Relaxed structures: P-4m2 AlInP2(100) [zincblende (110)] on R-3m LiRhO2(10-14)

3 cells of AlInP2(100) on 4 of LiRhO2(10-14), with [001] along [20-2-1]; the film is strained by +2.5% and +1.1% in the plane and −1.2% along its normal. The learned potential PET-MAD placed the film on the substrate, for up to three pairs of terminations. DFT then relaxed up to 6 Å on each side of the interface, with the rest of the substrate held and the rest of the film rigid, and the same atoms of each slab alone.

The interface (15 Al, 15 In, 36 Li, 72 O, 30 P and 36 Rh atoms), relaxed in r2SCAN+rVV10:
204
Lattice="0 5.8283 0 -12.1373 0 0 0 0 50.4" pbc="T T F"
O -10.624 0.586 6.838
O -7.59 0.586 6.838
O -4.555 0.586 6.838
O -1.521 0.586 6.838
Rh -9.107 1.934 6.792
Rh -6.073 1.934 6.792
Rh -3.039 1.934 6.792
Rh -0.005 1.934 6.792
Li -9.107 4.983 6.837
Li -6.072 4.983 6.837
Li -3.038 4.983 6.837
Li -0.004 4.983 6.837
O -10.624 3.357 6.854
O -7.59 3.357 6.854
O -4.556 3.357 6.854
O -1.521 3.357 6.854
Li -10.632 0.556 8.836
Li -7.598 0.556 8.836
Li -4.563 0.556 8.836
Li -1.529 0.556 8.836
O -9.103 2.118 8.77
O -6.069 2.118 8.77
O -3.035 2.118 8.77
O 0 2.118 8.77
Rh -10.621 3.495 8.894
Rh -7.587 3.495 8.894
Rh -4.552 3.495 8.894
Rh -1.518 3.495 8.894
O -9.103 4.878 8.956
O -6.069 4.878 8.956
O -3.034 4.878 8.956
O 0 4.878 8.956
O -10.619 0.66 11.028
O -7.584 0.66 11.028
O -4.55 0.66 11.028
O -1.516 0.66 11.028
O -10.619 3.695 10.98
O -7.584 3.695 10.98
O -4.55 3.695 10.98
O -1.516 3.695 10.98
Rh -9.103 5.09 10.994
Rh -6.068 5.09 10.994
Rh -3.034 5.09 10.994
Rh 0 5.09 10.994
Li -9.116 2.197 11.06
Li -6.082 2.197 11.06
Li -3.048 2.197 11.06
Li -0.013 2.197 11.06
O -9.103 5.278 13.037
O -6.069 5.278 13.037
O -3.034 5.278 13.037
O 0 5.278 13.037
Rh -10.62 0.844 13.085
Rh -7.586 0.844 13.085
Rh -4.551 0.844 13.085
Rh -1.517 0.844 13.085
O -9.103 2.237 13.133
O -6.069 2.237 13.133
O -3.034 2.237 13.133
O 0 2.237 13.133
Li -10.62 3.758 13.085
Li -7.586 3.758 13.085
Li -4.551 3.758 13.085
Li -1.517 3.758 13.085
O -10.62 1.03 15.137
O -7.586 1.03 15.137
O -4.551 1.03 15.137
O -1.517 1.03 15.137
Rh -9.103 2.424 15.185
Rh -6.069 2.424 15.185
Rh -3.034 2.424 15.185
Rh 0 2.424 15.185
O -10.62 3.817 15.233
O -7.586 3.817 15.233
O -4.551 3.817 15.233
O -1.517 3.817 15.233
Li -9.103 5.338 15.185
Li -6.069 5.338 15.185
Li -3.034 5.338 15.185
Li 0 5.338 15.185
O -9.103 2.61 17.237
O -6.069 2.61 17.237
O -3.034 2.61 17.237
O 0 2.61 17.237
Li -10.62 1.089 17.285
Li -7.586 1.089 17.285
Li -4.551 1.089 17.285
Li -1.517 1.089 17.285
Rh -10.62 4.003 17.285
Rh -7.586 4.003 17.285
Rh -4.551 4.003 17.285
Rh -1.517 4.003 17.285
O -9.103 5.397 17.333
O -6.069 5.397 17.333
O -3.034 5.397 17.333
O 0 5.397 17.333
O -7.585 1.143 19.348
Li -9.126 2.636 19.35
Li -6.051 2.637 19.349
O -10.621 4.184 19.329
O -7.585 4.195 19.327
O -4.549 4.184 19.329
O -1.516 4.173 19.332
O -10.636 1.137 19.429
O -4.534 1.137 19.429
Li -3.018 2.626 19.398
Li -0.018 2.626 19.399
Rh -9.108 5.584 19.367
Rh -6.062 5.584 19.367
Rh -3.028 5.57 19.4
Rh -0.005 5.57 19.4
O -1.517 1.127 19.473
Li -10.676 4.1 21.34
Li -4.503 4.099 21.336
Rh -7.584 1.341 21.407
Li -1.52 4.111 21.374
Li -7.596 4.153 21.417
O -9.101 5.781 21.4
O -6.066 5.782 21.4
Rh -10.637 1.319 21.507
Rh -4.531 1.32 21.506
Rh -1.515 1.328 21.547
O -9.16 2.712 21.528
O -6.008 2.713 21.527
O -3.015 2.732 21.548
O -0.015 2.731 21.548
O -3.024 5.722 21.475
O -0.008 5.722 21.475
O -7.581 1.357 23.372
O -7.584 4.196 23.396
Li -9.023 5.622 23.368
Li -6.168 5.617 23.365
O -10.605 1.421 23.525
O -4.559 1.424 23.524
O -1.512 1.514 23.559
Li -12.084 5.676 23.556
Li -3.142 5.667 23.553
Rh -8.989 2.766 23.701
Rh -6.177 2.768 23.699
Rh -12.071 2.781 23.828
Rh -3.091 2.781 23.826
O -10.411 4.309 24.081
O -4.753 4.314 24.079
O -1.511 4.298 24.224
P -7.582 2.873 25.679
Al -9.896 3.941 25.775
Al -5.268 3.942 25.773
Al -1.512 3.953 25.989
P -11.769 2.632 26.08
P -3.394 2.634 26.079
In -7.581 1.078 27.513
P -9.555 5.302 27.69
P -5.607 5.302 27.689
In -11.612 0.908 27.86
In -3.551 0.909 27.858
P -1.513 5.317 27.883
P -7.581 2.572 29.629
P -11.591 2.637 29.717
P -3.571 2.637 29.717
Al -9.558 3.932 29.678
Al -5.604 3.932 29.678
Al -1.513 3.877 29.741
In -11.627 1.01 31.67
In -7.581 1.01 31.67
In -3.535 1.01 31.67
P -9.604 5.274 31.67
P -5.558 5.274 31.67
P -1.513 5.274 31.67
P -11.627 2.615 33.646
P -7.581 2.615 33.646
P -3.535 2.615 33.646
Al -9.604 3.926 33.646
Al -5.558 3.926 33.646
Al -1.512 3.926 33.646
In -11.627 1.01 35.622
In -7.581 1.01 35.622
In -3.535 1.01 35.622
P -9.604 5.274 35.622
P -5.558 5.274 35.622
P -1.513 5.274 35.622
P -11.627 2.615 37.598
P -7.581 2.615 37.598
P -3.535 2.615 37.598
Al -9.604 3.926 37.598
Al -5.558 3.926 37.598
Al -1.512 3.926 37.598
In -11.624 0.995 39.543
In -7.578 0.995 39.543
In -3.532 0.995 39.543
P -9.602 5.241 39.586
P -5.556 5.241 39.586
P -1.511 5.241 39.586
P -11.626 2.595 41.571
P -7.581 2.595 41.571
P -3.535 2.595 41.571
Al -9.602 3.9 41.604
Al -5.556 3.9 41.604
Al -1.511 3.9 41.604
In -11.633 0.586 43.073
In -7.587 0.586 43.073
In -3.541 0.586 43.073
P -9.609 5.095 43.65
P -5.563 5.095 43.65
P -1.517 5.095 43.65

The strained slab of P-4m2 AlInP2(100) [zincblende (110)] alone (15 Al, 15 In and 30 P atoms), relaxed in r2SCAN+rVV10:
60
Lattice="0 5.8283 0 -12.1373 0 0 0 0 32" pbc="T T F"
P -11.63 2.503 6.945
P -7.584 2.502 6.944
P -3.539 2.502 6.944
Al -9.606 3.529 7.598
Al -5.561 3.528 7.599
Al -1.515 3.529 7.598
In -11.625 0.995 9.018
In -7.579 0.995 9.018
In -3.533 0.995 9.017
P -9.604 5.27 9.17
P -5.557 5.269 9.171
P -1.512 5.268 9.17
P -11.625 2.562 11.075
P -7.58 2.562 11.075
P -3.534 2.562 11.075
Al -9.602 3.88 11.127
Al -5.557 3.88 11.127
Al -1.511 3.879 11.127
In -11.627 0.981 13.076
In -7.582 0.981 13.076
In -3.536 0.981 13.076
P -9.604 5.246 13.076
P -5.559 5.246 13.076
P -1.513 5.246 13.076
P -11.627 2.586 15.052
P -7.581 2.586 15.052
P -3.536 2.586 15.052
Al -9.604 3.897 15.052
Al -5.559 3.897 15.052
Al -1.513 3.897 15.052
In -11.627 0.981 17.028
In -7.582 0.981 17.028
In -3.536 0.981 17.028
P -9.604 5.246 17.028
P -5.559 5.246 17.028
P -1.513 5.246 17.028
P -11.627 2.586 19.004
P -7.581 2.586 19.004
P -3.536 2.586 19.004
Al -9.604 3.897 19.004
Al -5.559 3.897 19.004
Al -1.513 3.897 19.004
In -11.624 0.966 20.949
In -7.578 0.966 20.949
In -3.533 0.966 20.949
P -9.603 5.212 20.992
P -5.557 5.212 20.992
P -1.511 5.212 20.992
P -11.627 2.566 22.977
P -7.581 2.566 22.977
P -3.535 2.566 22.977
Al -9.603 3.872 23.01
Al -5.557 3.872 23.01
Al -1.511 3.872 23.01
In -11.633 0.557 24.479
In -7.587 0.557 24.479
In -3.541 0.557 24.479
P -9.609 5.066 25.056
P -5.563 5.066 25.056
P -1.518 5.066 25.056

The interface (15 Al, 15 In, 36 Li, 72 O, 30 P and 36 Rh atoms), relaxed in r2SCAN+rVV10:
204
Lattice="0 5.8283 0 -12.1373 0 0 0 0 50.4" pbc="T T F"
O -10.624 0.586 6.745
O -7.59 0.586 6.745
O -4.555 0.586 6.745
O -1.521 0.586 6.745
Rh -9.107 1.934 6.7
Rh -6.073 1.934 6.7
Rh -3.039 1.934 6.7
Rh -0.005 1.934 6.7
Li -9.107 4.983 6.744
Li -6.072 4.983 6.744
Li -3.038 4.983 6.744
Li -0.004 4.983 6.744
O -10.624 3.357 6.761
O -7.59 3.357 6.761
O -4.556 3.357 6.761
O -1.521 3.357 6.761
Li -10.632 0.556 8.743
Li -7.598 0.556 8.743
Li -4.563 0.556 8.743
Li -1.529 0.556 8.743
O -9.103 2.118 8.677
O -6.069 2.118 8.677
O -3.035 2.118 8.677
O 0 2.118 8.677
Rh -10.621 3.495 8.801
Rh -7.587 3.495 8.801
Rh -4.552 3.495 8.801
Rh -1.518 3.495 8.801
O -9.103 4.878 8.864
O -6.069 4.878 8.864
O -3.034 4.878 8.864
O 0 4.878 8.864
O -10.619 0.66 10.935
O -7.584 0.66 10.935
O -4.55 0.66 10.935
O -1.516 0.66 10.935
O -10.619 3.695 10.888
O -7.584 3.695 10.888
O -4.55 3.695 10.888
O -1.516 3.695 10.888
Rh -9.103 5.09 10.902
Rh -6.068 5.09 10.902
Rh -3.034 5.09 10.902
Rh 0 5.09 10.902
Li -9.116 2.197 10.967
Li -6.082 2.197 10.967
Li -3.048 2.197 10.967
Li -0.013 2.197 10.967
O -9.103 5.278 12.945
O -6.069 5.278 12.945
O -3.034 5.278 12.945
O 0 5.278 12.945
Rh -10.62 0.844 12.992
Rh -7.586 0.844 12.992
Rh -4.551 0.844 12.992
Rh -1.517 0.844 12.992
O -9.103 2.237 13.04
O -6.069 2.237 13.04
O -3.034 2.237 13.04
O 0 2.237 13.04
Li -10.62 3.758 12.992
Li -7.586 3.758 12.992
Li -4.551 3.758 12.992
Li -1.517 3.758 12.992
O -10.62 1.03 15.045
O -7.586 1.03 15.045
O -4.551 1.03 15.045
O -1.517 1.03 15.045
Rh -9.103 2.424 15.092
Rh -6.069 2.424 15.092
Rh -3.034 2.424 15.092
Rh 0 2.424 15.092
O -10.62 3.817 15.14
O -7.586 3.817 15.14
O -4.551 3.817 15.14
O -1.517 3.817 15.14
Li -9.103 5.338 15.092
Li -6.069 5.338 15.092
Li -3.034 5.338 15.092
Li 0 5.338 15.092
O -9.103 2.61 17.144
O -6.069 2.61 17.144
O -3.034 2.61 17.144
O 0 2.61 17.144
Li -10.62 1.089 17.192
Li -7.586 1.089 17.192
Li -4.551 1.089 17.192
Li -1.517 1.089 17.192
Rh -10.62 4.003 17.192
Rh -7.586 4.003 17.192
Rh -4.551 4.003 17.192
Rh -1.517 4.003 17.192
O -9.103 5.397 17.24
O -6.069 5.397 17.24
O -3.034 5.397 17.24
O 0 5.397 17.24
Li -9.072 2.636 19.238
Li -0.035 2.636 19.238
O -10.62 4.197 19.237
O -7.584 4.185 19.244
O -4.551 4.174 19.247
O -1.518 4.185 19.245
O -7.568 1.145 19.341
O -1.534 1.145 19.341
O -10.62 1.152 19.258
Li -6.048 2.635 19.307
Li -3.058 2.635 19.308
Rh -9.096 5.587 19.271
Rh -6.062 5.572 19.306
Rh -3.04 5.572 19.306
Rh -0.006 5.587 19.271
O -4.551 1.135 19.388
Rh -10.619 1.346 21.319
Li -7.536 4.135 21.35
Li -10.625 4.167 21.313
O -12.13 5.792 21.294
O -9.109 5.793 21.293
Rh -7.568 1.318 21.42
Rh -1.534 1.318 21.42
Li -4.553 4.137 21.387
Li -1.571 4.136 21.352
O -6.064 5.728 21.369
O -3.038 5.728 21.369
Rh -4.551 1.317 21.471
O -9.04 2.713 21.481
O -6.048 2.72 21.525
O -3.053 2.72 21.525
O -0.062 2.713 21.481
Li -12.059 5.622 23.218
Li -9.187 5.62 23.217
O -10.619 1.352 23.299
O -10.62 4.205 23.288
O -7.613 1.41 23.449
O -1.488 1.409 23.449
Li -6.159 5.641 23.377
Li -2.957 5.643 23.377
O -4.55 1.476 23.501
Rh -12.033 2.777 23.57
Rh -9.206 2.778 23.57
Rh -6.131 2.786 23.717
Rh -2.97 2.786 23.717
O -7.711 4.255 23.717
O -1.39 4.255 23.718
O -4.55 4.249 23.862
P -10.62 2.799 25.651
In -8.452 4.251 25.842
In -0.65 4.252 25.842
P -6.444 2.807 25.986
P -2.657 2.807 25.986
In -4.551 4.391 26.043
Al -10.62 1.489 27.633
P -8.612 0.177 27.666
P -0.49 0.177 27.667
Al -6.575 1.427 27.833
Al -2.527 1.427 27.834
P -4.551 0.213 27.886
P -10.619 2.781 29.674
In -4.551 4.314 29.749
In -8.637 4.393 29.676
In -0.464 4.392 29.676
P -6.614 2.829 29.751
P -2.487 2.829 29.751
P -8.597 0.142 31.686
P -4.551 0.142 31.686
P -0.505 0.142 31.686
Al -10.619 1.453 31.685
Al -6.574 1.453 31.685
Al -2.528 1.453 31.685
P -10.62 2.801 33.661
P -6.574 2.801 33.661
P -2.528 2.801 33.661
In -8.597 4.365 33.661
In -4.551 4.365 33.661
In -0.505 4.365 33.661
P -8.597 0.142 35.638
P -4.551 0.142 35.638
P -0.505 0.142 35.638
Al -10.619 1.453 35.637
Al -6.574 1.453 35.637
Al -2.528 1.453 35.637
P -10.62 2.801 37.614
P -6.574 2.801 37.614
P -2.528 2.801 37.614
In -8.597 4.365 37.614
In -4.551 4.365 37.614
In -0.505 4.365 37.614
P -8.595 0.119 39.616
P -4.549 0.119 39.616
P -0.503 0.119 39.616
Al -10.617 1.438 39.562
Al -6.571 1.438 39.562
Al -2.526 1.438 39.562
P -10.619 2.825 41.52
P -6.573 2.825 41.52
P -2.527 2.825 41.52
In -8.594 4.378 41.671
In -4.548 4.378 41.671
In -0.503 4.378 41.671
Al -10.621 1.081 43.092
Al -6.576 1.081 43.092
Al -2.53 1.081 43.092
P -8.599 0.053 43.745
P -4.553 0.053 43.745
P -0.508 0.053 43.745

The strained slab of P-4m2 AlInP2(100) [zincblende (110)] alone (15 Al, 15 In and 30 P atoms), relaxed in r2SCAN+rVV10:
60
Lattice="0 5.8283 0 -12.1373 0 0 0 0 32" pbc="T T F"
P -10.623 2.588 6.94
P -6.577 2.589 6.94
P -2.531 2.589 6.94
In -8.601 3.917 7.505
In -4.554 3.917 7.505
In -0.509 3.917 7.505
P -8.598 0.092 9.019
P -4.552 0.093 9.019
P -0.506 0.092 9.019
Al -10.621 1.408 8.987
Al -6.575 1.408 8.987
Al -2.529 1.408 8.987
P -10.62 2.733 11.013
P -6.574 2.733 11.013
P -2.528 2.733 11.013
In -8.597 4.31 11.036
In -4.551 4.31 11.036
In -0.506 4.31 11.036
P -8.598 0.098 12.997
P -4.552 0.098 12.997
P -0.506 0.098 12.997
Al -10.62 1.409 12.997
Al -6.575 1.409 12.997
Al -2.529 1.409 12.997
P -10.621 2.757 14.973
P -6.575 2.757 14.973
P -2.529 2.757 14.973
In -8.598 4.321 14.973
In -4.552 4.321 14.973
In -0.506 4.321 14.973
P -8.598 0.098 16.949
P -4.552 0.098 16.949
P -0.506 0.098 16.949
Al -10.62 1.409 16.949
Al -6.575 1.409 16.949
Al -2.529 1.409 16.949
P -10.621 2.757 18.925
P -6.575 2.757 18.925
P -2.529 2.757 18.925
In -8.598 4.321 18.925
In -4.552 4.321 18.925
In -0.506 4.321 18.925
P -8.596 0.074 20.927
P -4.55 0.074 20.927
P -0.505 0.074 20.927
Al -10.618 1.393 20.874
Al -6.573 1.393 20.874
Al -2.527 1.393 20.874
P -10.62 2.78 22.832
P -6.574 2.78 22.832
P -2.529 2.78 22.832
In -8.595 4.334 22.983
In -4.55 4.334 22.983
In -0.504 4.334 22.983
Al -10.623 1.037 24.403
Al -6.577 1.037 24.403
Al -2.531 1.037 24.403
P -8.6 0.009 25.057
P -4.555 0.009 25.057
P -0.509 0.009 25.057
